Crystal record: BaSrCu6Si2 (P-4m2)

This crystal was built from BaAu3Si (P4/nmm; itself a constructed crystal) by replacing Au by Cu, then making a 1 + 1 superlattice of Ba and Sr (100) planes (on the ordered crystal's own axes).

How was it computed?
Our DFT code relaxed the cell in r2SCAN, with our DFT code's soft PAW datasets, plane waves to 500 eV, Gaussian smearing of 0.1 eV. A copy was also relaxed with the hybrid HSE06 (our DFT code), PBEsol (our DFT code) and the machine-learned potential SevenNet-0.

Computing times, on virtual CPUs of a shared AMD EPYC server
Method | k-points | One run
r2SCAN (our DFT code) | 6×5×5 | 82 s on 1 CPU
r2SCAN (VASP) | 6×5×5 | not given
PBEsol (our DFT code) | 6×5×5 | 49 s on 1 CPU
r2SCAN+SOC (our DFT code) | 6×5×5 | 96 s on 2 CPUs
MS-PBEl (VASP) | 6×5×5 | not given
HSE06 (our DFT code) | 6×5×5 | 3.2 min on 6 CPUs
SevenNet-0 | n/a | under 1 s on 1 CPU
One run is the wall time to compute the 10-atom cell from scratch, at fixed geometry with those k-points, plus any analysis of its bands, orbitals and charges, which differs between methods.

HSE06 tends to make a metal's bands too wide and its moments too large, so a GGA is often nearer to measurement. The density of states is a broadened average over interpolated bands, and can be 20% or more from the value at the Fermi level itself.

Where are the atoms?
The crystal is tetragonal (P-4m2). Its primitive cell in fractional coordinates:
a, b, c = 4.87, 6.138, 6.138 Å; α, β, γ = 90°, 90°, 90°
Si 0.7097 0 0.5
Si 0.2903 0.5 0
Sr 0 0 0
Ba 0 0.5 0.5
Cu 0.2168 0 0.5
Cu 0.7832 0.5 0
Cu 0.5 0.7836 0.7836
Cu 0.5 0.7836 0.2164
Cu 0.5 0.2164 0.2164
Cu 0.5 0.2164 0.7836

What is known of its stability?
At 0 K, PBEsol finds no imaginary vibration at the zone centre.

What does the calculation predict?
Property | r2SCAN | HSE06 | PBEsol | SevenNet-0
Formation energy (eV/atom) | −0.182 | −0.191 | −0.178 | −0.229
Volume per atom (Å³) | 18.35 | 18.91 | 17.82 | 18.57
Bulk modulus (GPa) | n/a | n/a | n/a | 61
Density of states within 0.4 eV of E_F (states/eV per atom) | 0.40 | 0.36 | 0.43 | n/a

It has no band gap in r2SCAN. It has none in HSE06 either.